Relaxed crystal structures

K4CuO2I2 (Ibam), relaxed in r2SCAN:
{"group": "Ibam", "cell": {"a": 13.662, "b": 13.422, "c": 5.865}, "sites": [["Cu", "4c", 0, 0, 0], ["O", "8f", 0.0956, 0, 0.25], ["K", "8j", 0.1026, 0.1814, 0], ["K", "8j", 0.23, 0.9268, 0], ["I", "8j", 0.1387, 0.6713, 0]]}

Na4CuO2I2 (Ibam), relaxed in r2SCAN:
{"group": "Ibam", "cell": {"a": 13.112, "b": 11.699, "c": 5.583}, "sites": [["Cu", "4c", 0, 0, 0], ["O", "8f", 0.1024, 0, 0.25], ["Na", "8j", 0.1196, 0.1749, 0], ["Na", "8j", 0.2184, 0.926, 0], ["I", "8j", 0.1399, 0.6648, 0]]}

K4CuO2Br2 (Ibam), relaxed in r2SCAN:
{"group": "Ibam", "cell": {"a": 12.871, "b": 12.977, "c": 5.787}, "sites": [["Cu", "4c", 0, 0, 0], ["O", "8f", 0.1018, 0, 0.25], ["K", "8j", 0.1042, 0.1882, 0], ["K", "8j", 0.2441, 0.9258, 0], ["Br", "8j", 0.141, 0.6796, 0]]}

Tl4CuO2I2 (Ibam), relaxed in r2SCAN:
{"group": "Ibam", "cell": {"a": 13.313, "b": 13.747, "c": 5.914}, "sites": [["Cu", "4c", 0, 0, 0], ["O", "8f", 0.0966, 0, 0.25], ["Tl", "8j", 0.1022, 0.1899, 0], ["Tl", "8j", 0.2333, 0.9328, 0], ["I", "8j", 0.1377, 0.6831, 0]]}

CsCu(ClO4)Cl2 (Cmcm), relaxed in r2SCAN:
{"group": "Cmcm", "cell": {"a": 7.759, "b": 15.657, "c": 6.475}, "sites": [["Cu", "4a", 0, 0, 0], ["Cl", "8g", 0.2037, 0.9817, 0.25], ["Cl", "4c", 0, 0.2144, 0.25], ["O", "8f", 0, 0.1613, 0.066], ["O", "8g", 0.1518, 0.2683, 0.25], ["Cs", "4c", 0, 0.6713, 0.25]]}

Ba2CuPdO4 (Pmma), relaxed in r2SCAN:
{"group": "Pmma", "cell": {"a": 5.084, "b": 5.879, "c": 9.117}, "sites": [["Cu", "2a", 0, 0, 0], ["Pd", "2d", 0, 0.5, 0.5], ["O", "4k", 0.25, 0.2216, 0.081], ["O", "4k", 0.25, 0.7335, 0.5903], ["Ba", "2e", 0.25, 0, 0.345], ["Ba", "2f", 0.25, 0.5, 0.8508]]}

Ba2CuPdO4 (P-1), relaxed in r2SCAN:
{"group": "P-1", "cell": {"a": 7.947, "b": 8.048, "c": 8.69, "alpha": 89.96, "beta": 76.83, "gamma": 90}, "sites": [["Ba", "2i", 0.1573, 0.3752, 0.3333], ["Ba", "2i", 0.1668, 0.875, 0.3307], ["Ba", "2i", 0.3231, 0.1247, 0.6709], ["Ba", "2i", 0.3313, 0.6253, 0.6731], ["Cu", "2i", 0.027, 0.3757, 0.8808], ["Cu", "2i", 0.0294, 0.876, 0.88], ["Pd", "2i", 0.4618, 0.1256, 0.1319], ["Pd", "2i", 0.4669, 0.625, 0.1331], ["O", "2i", 0.0191, 0.1252, 0.897], ["O", "2i", 0.029, 0.6253, 0.8962], ["O", "2i", 0.0836, 0.3745, 0.6551], ["O", "2i", 0.0849, 0.8757, 0.6534], ["O", "2i", 0.3979, 0.6245, 0.3694], ["O", "2i", 0.4081, 0.1263, 0.3675], ["O", "2i", 0.447, 0.3755, 0.1062], ["O", "2i", 0.4943, 0.8754, 0.1083]]}

Ba2CuPdO4 (C2/m), relaxed in r2SCAN:
{"group": "C2/m", "cell": {"a": 9.218, "b": 5.866, "c": 4.961, "beta": 89.36}, "sites": [["Cu", "2a", 0, 0, 0], ["Pd", "2c", 0, 0, 0.5], ["O", "8j", 0.0896, 0.2287, 0.2378], ["Ba", "4i", 0.3482, 0, 0.249]]}

Ba2CuPdO4 (Amm2), relaxed in r2SCAN:
{"group": "Amm2", "cell": {"a": 4.023, "b": 3.972, "c": 16.931}, "sites": [["Cu", "2a", 0, 0, 0.0605], ["O", "2a", 0, 0, 0.1719], ["O", "2a", 0, 0, 0.9488], ["Pd", "2b", 0.5, 0, 0.9334], ["O", "2b", 0.5, 0, 0.8138], ["O", "2b", 0.5, 0, 0.0526], ["Ba", "2a", 0, 0, 0.3309], ["Ba", "2b", 0.5, 0, 0.6612]]}
